Relaxed crystal structures

Li2MnSn (Fm-3m), relaxed in r2SCAN:
{"group": "Fm-3m", "cell": {"a": 6.494}, "sites": [["Li", "8c", 0.25, 0.25, 0.25], ["Mn", "4a", 0, 0, 0], ["Sn", "4b", 0.5, 0.5, 0.5]]}
